Relaxed structures: Fddd TiSi2(001) on Fm-3m CaO(100)

3 cells of TiSi2(001) on 5 of CaO(100), with [100] along [001]; the film is strained by +0.3% and −2.9% in the plane and +0.7% along its normal. The learned potential PET-MAD placed the film on the substrate, for up to three pairs of terminations. DFT then relaxed up to 6 Å on each side of the interface, with the rest of the substrate held and the rest of the film rigid, and the same atoms of each slab alone.

The strained slab of Fddd TiSi2(001) alone (36 Si and 18 Ti atoms), relaxed in r2SCAN+rVV10:
54
Lattice="3.3892 3.3892 0 -10.1675 6.7783 0 0 0 24" pbc="T T F"
Si -1.482 1.43 6.679
Ti 1.141 2.245 6.652
Ti -3.377 3.375 6.652
Si -0.754 4.191 6.679
Si -5.273 5.321 6.679
Si -2.612 5.949 6.679
Si -7.131 7.079 6.679
Ti -4.507 7.894 6.652
Si -6.402 9.839 6.679
Si 0.79 0.907 8.807
Ti -1.118 2.81 8.8
Si 1.493 3.584 8.807
Ti -5.636 3.94 8.8
Si -3.026 4.713 8.807
Si -0.339 5.426 8.807
Si -7.545 5.843 8.807
Si -4.858 6.555 8.807
Ti -6.766 8.459 8.8
Ti -0.552 0.55 10.937
Si -2.454 2.46 10.941
Si 0.22 3.159 10.941
Si -4.299 4.289 10.941
Ti -1.682 5.069 10.937
Ti -6.201 6.199 10.937
Si -3.584 6.979 10.941
Si -8.103 8.109 10.941
Si -5.429 8.808 10.941
Si -0.193 1.9 13.052
Si 2.48 2.588 13.052
Si -2.039 3.718 13.052
Ti 0.578 4.504 13.055
Si -6.558 4.848 13.052
Ti -3.941 5.634 13.055
Si -1.323 6.419 13.052
Ti -8.46 6.763 13.055
Si -5.842 7.548 13.052
Si -1.464 1.488 15.172
Ti 1.142 2.247 15.185
Ti -3.377 3.377 15.185
Si -0.769 4.137 15.173
Si -5.288 5.266 15.173
Si -2.594 6.006 15.172
Si -7.113 7.136 15.172
Ti -4.506 7.896 15.185
Si -6.418 9.785 15.173
Si 0.747 0.833 17.283
Ti -1.117 2.812 17.323
Si 1.538 3.663 17.281
Ti -5.636 3.942 17.323
Si -2.981 4.792 17.281
Si -0.382 5.352 17.283
Si -7.5 5.922 17.281
Si -4.901 6.482 17.283
Ti -6.766 8.461 17.323
